Relaxed structures from a DFT study of Ti on Hf's site next to interstitial O in HfO2 (P21/c); at a 3-fold site of O

They can include metastable forms, forms that only their symmetry keeps from distorting, and reference structures, such as a clean host or a free molecule. Many lattices were held, and may come from another functional. Learned potentials proposed many of the starting structures, and made any amorphous part.

A supercell with the defect (31 Hf, 65 O and 1 Ti atoms), relaxed in r2SCAN:
97
Lattice="1.7293 0 -10.4475 9.3624 0 5.2101 -5.1136 -10.3633 0.0068" pbc="T T T"
O -1.323 -8.737 -9.701
Hf 0.428 -2.36 -9.346
Ti -2.463 -10.085 -9.062
O 4.225 -0.822 -8.657
O -0.79 -6.105 -8.623
O 1.072 -9.043 -7.961
O 1.04 -3.879 -7.948
O 1.535 -6.54 -7.728
O 1.54 -1.387 -7.747
O -1.556 -9.127 -7.434
O 3.333 -4.375 -7.007
Hf 5.061 -0.226 -6.754
Hf -0.021 -5.408 -6.737
Hf 5.084 -5.406 -6.747
O -2.064 -9.913 -6.29
Hf 2.187 -8.001 -6.308
Hf 2.202 -2.812 -6.329
Hf 7.293 -2.801 -6.301
O 4.022 -1.889 -6.102
O -1.214 -6.896 -5.975
O 3.931 -6.938 -6.039
O 5.749 -9.11 -5.35
O 0.592 -9.102 -5.341
O 5.751 -3.953 -5.322
O 0.622 -3.927 -5.334
O 6.236 -6.461 -5.114
O 1.116 -6.436 -5.111
O 1.128 -1.249 -5.123
O 6.233 -1.244 -5.122
O 2.932 -8.642 -4.415
O 8.052 -3.462 -4.408
O 2.918 -3.434 -4.393
O -2.287 -8.457 -4.23
Hf 4.671 -7.578 -4.135
Hf -0.471 -7.532 -4.096
Hf -0.445 -2.363 -4.147
Hf 4.659 -2.389 -4.15
Hf -3.349 -10.124 -3.704
Hf 1.759 -10.147 -3.694
Hf 1.756 -4.961 -3.701
Hf 6.878 -4.973 -3.699
O 3.508 -0.822 -3.483
O -1.609 -5.971 -3.412
O 3.485 -6.044 -3.434
O 8.589 -0.869 -3.437
O 5.405 -9.104 -2.79
O 0.194 -9.026 -2.716
O 5.306 -3.853 -2.724
O 0.187 -3.833 -2.717
O 0.675 -6.512 -2.489
O 5.769 -6.543 -2.497
O 0.688 -1.325 -2.51
O 5.791 -1.337 -2.506
O -2.632 -9.534 -1.79
O 2.533 -9.484 -1.816
O 2.489 -4.313 -1.797
O 7.608 -4.334 -1.799
Hf 9.398 -0.222 -1.57
Hf -0.9 -5.383 -1.516
Hf 4.215 -5.382 -1.534
Hf 4.222 -0.214 -1.539
Hf 1.338 -7.998 -1.093
Hf 1.32 -2.798 -1.091
Hf 6.447 -2.798 -1.089
Hf 6.413 -7.938 -1.022
O -2.071 -6.921 -0.806
O 3.042 -6.894 -0.811
O 3.051 -1.73 -0.822
O 8.176 -1.716 -0.831
O -0.245 -9.109 -0.122
O 4.832 -9.082 -0.118
O -0.242 -3.908 -0.11
O 4.854 -3.904 -0.105
O 0.229 -6.438 0.12
O 5.352 -6.409 0.095
O 0.27 -1.193 0.124
O 5.348 -1.249 0.109
O 2.056 -8.628 0.812
O 2.05 -3.443 0.822
O 7.177 -3.43 0.805
Hf -1.31 -7.569 1.083
Hf 3.783 -7.55 1.081
Hf 3.753 -2.35 1.089
Hf 0.897 -10.15 1.521
Hf 0.886 -4.972 1.528
Hf 5.999 -4.933 1.524
O 2.615 -6.04 1.798
O 7.73 -0.868 1.794
O 4.423 -9.023 2.494
O 4.422 -3.833 2.504
O 4.927 -6.507 2.705
O 4.873 -1.329 2.712
O 1.631 -9.514 3.428
O 6.731 -4.312 3.429
Hf 8.475 -0.221 3.686
Hf 5.564 -7.994 4.088
O 7.309 -1.734 4.406

A supercell with the defect (31 Hf, 65 O and 1 Ti atoms), relaxed in HSE06:
97
Lattice="1.7293 0 -10.4475 9.3624 0 5.2101 -5.1136 -10.3633 0.0068" pbc="T T T"
O -1.315 -8.752 -9.722
Hf 0.425 -2.359 -9.341
Ti -2.448 -10.067 -9.07
O -0.8 -6.12 -8.607
O 4.214 -0.826 -8.642
O 1.084 -9.044 -7.971
O 1.05 -3.893 -7.958
O 1.526 -6.541 -7.721
O 1.509 -1.41 -7.724
O -1.552 -9.12 -7.438
O 3.345 -4.358 -7.024
Hf 5.06 -0.23 -6.754
Hf -0.024 -5.408 -6.739
Hf 5.081 -5.407 -6.747
O -2.058 -9.901 -6.33
Hf 2.191 -8.002 -6.308
Hf 2.203 -2.818 -6.325
Hf 7.299 -2.802 -6.299
O 4.009 -1.874 -6.082
O -1.223 -6.88 -5.961
O 3.92 -6.92 -6.02
O 0.602 -9.102 -5.352
O 5.764 -9.102 -5.362
O 5.762 -3.95 -5.33
O 0.631 -3.926 -5.341
O 6.226 -6.46 -5.108
O 1.106 -6.437 -5.103
O 1.116 -1.249 -5.109
O 6.223 -1.247 -5.115
O 2.943 -8.66 -4.435
O 2.928 -3.453 -4.405
O 8.062 -3.477 -4.425
O -2.274 -8.477 -4.253
Hf 4.667 -7.577 -4.138
Hf -0.474 -7.53 -4.097
Hf -0.45 -2.361 -4.144
Hf 4.654 -2.389 -4.149
Hf -3.347 -10.123 -3.701
Hf 1.764 -10.147 -3.695
Hf 1.759 -4.961 -3.699
Hf 6.884 -4.972 -3.701
O 3.497 -0.839 -3.463
O 3.472 -6.062 -3.416
O -1.622 -5.99 -3.393
O 8.575 -0.886 -3.419
O 5.422 -9.116 -2.811
O 0.205 -9.028 -2.725
O 5.316 -3.857 -2.732
O 0.198 -3.835 -2.724
O 0.663 -6.511 -2.481
O 5.755 -6.546 -2.491
O 0.676 -1.323 -2.496
O 5.781 -1.337 -2.497
O -2.62 -9.515 -1.807
O 2.543 -9.466 -1.836
O 2.499 -4.297 -1.81
O 7.619 -4.318 -1.816
Hf 9.394 -0.227 -1.569
Hf -0.904 -5.382 -1.515
Hf 4.211 -5.383 -1.535
Hf 4.219 -0.214 -1.54
Hf 1.344 -8 -1.096
Hf 1.326 -2.798 -1.089
Hf 6.45 -2.8 -1.088
Hf 6.417 -7.936 -1.022
O -2.082 -6.903 -0.787
O 3.031 -6.877 -0.793
O 3.041 -1.712 -0.804
O 8.163 -1.699 -0.809
O -0.234 -9.104 -0.131
O 4.843 -9.078 -0.129
O -0.23 -3.902 -0.118
O 4.865 -3.902 -0.113
O 0.218 -6.436 0.129
O 5.344 -6.413 0.1
O 0.261 -1.183 0.143
O 5.337 -1.249 0.118
O 2.067 -8.645 0.792
O 2.061 -3.457 0.807
O 7.187 -3.448 0.788
Hf -1.31 -7.565 1.084
Hf 3.78 -7.551 1.078
Hf 3.748 -2.346 1.091
Hf 0.902 -10.147 1.52
Hf 0.892 -4.971 1.528
Hf 6.002 -4.931 1.524
O 2.605 -6.059 1.815
O 7.719 -0.884 1.814
O 4.435 -9.023 2.484
O 4.433 -3.834 2.496
O 4.917 -6.504 2.711
O 4.861 -1.329 2.719
O 1.643 -9.496 3.41
O 6.742 -4.294 3.412
Hf 8.471 -0.221 3.69
Hf 5.569 -7.991 4.084
O 7.301 -1.717 4.426

A supercell with the defect (31 Hf, 65 O and 1 Ti atoms), relaxed in PBEsol:
97
Lattice="1.7293 0 -10.4475 9.3624 0 5.2101 -5.1136 -10.3633 0.0068" pbc="T T T"
O -1.322 -8.734 -9.696
Hf 0.429 -2.356 -9.347
Ti -2.467 -10.079 -9.063
O 4.222 -0.823 -8.657
O -0.791 -6.102 -8.622
O 1.072 -9.042 -7.958
O 1.041 -3.878 -7.946
O 1.536 -6.54 -7.729
O 1.541 -1.387 -7.749
O -1.558 -9.13 -7.443
O 3.336 -4.373 -7.01
Hf 5.062 -0.228 -6.755
Hf -0.018 -5.412 -6.737
Hf 5.086 -5.411 -6.746
O -2.062 -9.911 -6.299
Hf 2.186 -8.006 -6.308
Hf 2.199 -2.816 -6.33
Hf 7.289 -2.806 -6.302
O 4.019 -1.887 -6.099
O -1.213 -6.9 -5.977
O 3.929 -6.938 -6.037
O 0.593 -9.103 -5.338
O 5.752 -9.113 -5.346
O 5.75 -3.954 -5.321
O 0.623 -3.927 -5.333
O 6.235 -6.461 -5.115
O 1.116 -6.435 -5.113
O 1.128 -1.248 -5.125
O 6.232 -1.243 -5.124
O 2.935 -8.643 -4.417
O 8.052 -3.461 -4.41
O 2.92 -3.433 -4.395
O -2.283 -8.461 -4.234
Hf 4.673 -7.573 -4.134
Hf -0.467 -7.529 -4.096
Hf -0.443 -2.359 -4.147
Hf 4.66 -2.383 -4.149
Hf -3.353 -10.119 -3.702
Hf 1.757 -10.143 -3.694
Hf 1.753 -4.956 -3.701
Hf 6.876 -4.968 -3.7
O 3.505 -0.823 -3.477
O -1.612 -5.974 -3.411
O 3.482 -6.044 -3.432
O 8.586 -0.87 -3.435
O 5.407 -9.102 -2.789
O 0.195 -9.026 -2.713
O 5.307 -3.851 -2.722
O 0.187 -3.833 -2.716
O 0.675 -6.513 -2.491
O 5.768 -6.543 -2.499
O 0.687 -1.326 -2.512
O 5.791 -1.338 -2.507
O -2.63 -9.533 -1.789
O 2.536 -9.484 -1.817
O 2.491 -4.312 -1.799
O 7.61 -4.335 -1.8
Hf 9.402 -0.226 -1.569
Hf -0.899 -5.39 -1.515
Hf 4.217 -5.386 -1.533
Hf 4.225 -0.219 -1.538
Hf 1.337 -8.004 -1.093
Hf 1.317 -2.803 -1.091
Hf 6.445 -2.803 -1.089
Hf 6.41 -7.942 -1.022
O -2.074 -6.921 -0.802
O 3.041 -6.893 -0.808
O 3.048 -1.729 -0.82
O 8.175 -1.716 -0.83
O -0.244 -9.109 -0.118
O 4.832 -9.084 -0.114
O -0.243 -3.91 -0.108
O 4.856 -3.905 -0.104
O 0.23 -6.437 0.119
O 5.353 -6.41 0.094
O 0.268 -1.196 0.122
O 5.347 -1.249 0.107
O 2.058 -8.628 0.811
O 2.052 -3.444 0.819
O 7.18 -3.431 0.803
Hf -1.307 -7.563 1.085
Hf 3.786 -7.546 1.082
Hf 3.753 -2.344 1.09
Hf 0.895 -10.145 1.521
Hf 0.884 -4.967 1.528
Hf 5.997 -4.928 1.524
O 2.613 -6.04 1.8
O 7.728 -0.868 1.795
O 4.422 -9.023 2.497
O 4.423 -3.832 2.505
O 4.926 -6.508 2.704
O 4.873 -1.33 2.71
O 1.634 -9.514 3.426
O 6.733 -4.312 3.427
Hf 8.476 -0.227 3.687
Hf 5.561 -7.998 4.09
O 7.305 -1.734 4.407

A supercell with the defect (31 Hf, 65 O and 1 Ti atoms), relaxed in RPBE:
97
Lattice="1.7293 0 -10.4475 9.3624 0 5.2101 -5.1136 -10.3633 0.0068" pbc="T T T"
O -1.338 -8.72 -9.675
Hf 0.432 -2.357 -9.352
Ti -2.474 -10.101 -9.059
O -0.773 -6.078 -8.651
O 4.241 -0.809 -8.686
O 1.059 -9.042 -7.95
O 1.025 -3.861 -7.937
O 1.581 -1.362 -7.772
O 1.547 -6.543 -7.737
O -1.566 -9.147 -7.417
O 3.305 -4.411 -6.971
Hf 5.069 -0.226 -6.756
Hf -0.019 -5.408 -6.735
Hf 5.086 -5.406 -6.746
Hf 2.186 -8.001 -6.305
Hf 2.202 -2.802 -6.334
Hf 7.289 -2.803 -6.302
O -2.063 -9.924 -6.242
O 3.956 -6.976 -6.074
O 4.047 -1.921 -6.141
O -1.201 -6.922 -5.997
O 0.582 -9.105 -5.328
O 5.733 -9.121 -5.334
O 5.737 -3.959 -5.311
O 0.61 -3.93 -5.327
O 6.253 -6.46 -5.121
O 1.13 -6.434 -5.121
O 1.138 -1.249 -5.137
O 6.248 -1.239 -5.132
O 2.912 -8.605 -4.378
O 2.897 -3.394 -4.366
O 8.033 -3.43 -4.376
O -2.316 -8.42 -4.188
Hf -0.441 -2.365 -4.151
Hf 4.663 -2.386 -4.152
Hf 4.677 -7.578 -4.132
Hf -0.471 -7.534 -4.096
Hf -3.352 -10.125 -3.704
Hf 1.755 -10.144 -3.693
Hf 1.754 -4.96 -3.704
Hf 6.874 -4.973 -3.697
O 3.509 -6.007 -3.472
O 3.529 -0.79 -3.515
O 8.613 -0.835 -3.472
O -1.584 -5.934 -3.446
O 5.389 -9.091 -2.77
O 0.179 -9.023 -2.705
O 0.173 -3.828 -2.708
O 5.291 -3.844 -2.715
O 0.691 -6.516 -2.5
O 5.784 -6.542 -2.504
O 0.704 -1.329 -2.525
O 5.806 -1.34 -2.517
O -2.653 -9.569 -1.761
O 2.511 -9.519 -1.781
O 7.587 -4.365 -1.766
O 2.467 -4.346 -1.768
Hf 9.402 -0.218 -1.572
Hf -0.896 -5.385 -1.517
Hf 4.218 -5.38 -1.535
Hf 4.225 -0.216 -1.541
Hf 1.334 -7.998 -1.091
Hf 1.315 -2.799 -1.092
Hf 6.443 -2.797 -1.089
Hf 6.404 -7.938 -1.017
O 3.072 -1.765 -0.856
O 8.198 -1.75 -0.869
O -2.052 -6.954 -0.839
O 3.065 -6.928 -0.845
O -0.259 -9.116 -0.112
O 4.814 -9.088 -0.105
O -0.258 -3.916 -0.1
O 4.839 -3.908 -0.096
O 0.243 -6.436 0.11
O 5.362 -6.401 0.088
O 0.286 -1.197 0.107
O 5.362 -1.246 0.098
O 2.031 -8.59 0.849
O 7.153 -3.394 0.839
O 2.028 -3.416 0.851
Hf -1.31 -7.573 1.081
Hf 3.784 -7.548 1.084
Hf 3.756 -2.353 1.087
Hf 0.894 -10.151 1.521
Hf 0.88 -4.972 1.53
Hf 5.996 -4.934 1.526
O 2.635 -6.001 1.765
O 7.755 -0.831 1.756
O 4.404 -9.02 2.505
O 4.408 -3.829 2.514
O 4.938 -6.51 2.698
O 4.892 -1.331 2.701
O 1.607 -9.552 3.464
O 6.708 -4.349 3.463
Hf 8.478 -0.222 3.681
Hf 5.56 -7.998 4.091
O 7.332 -1.771 4.368
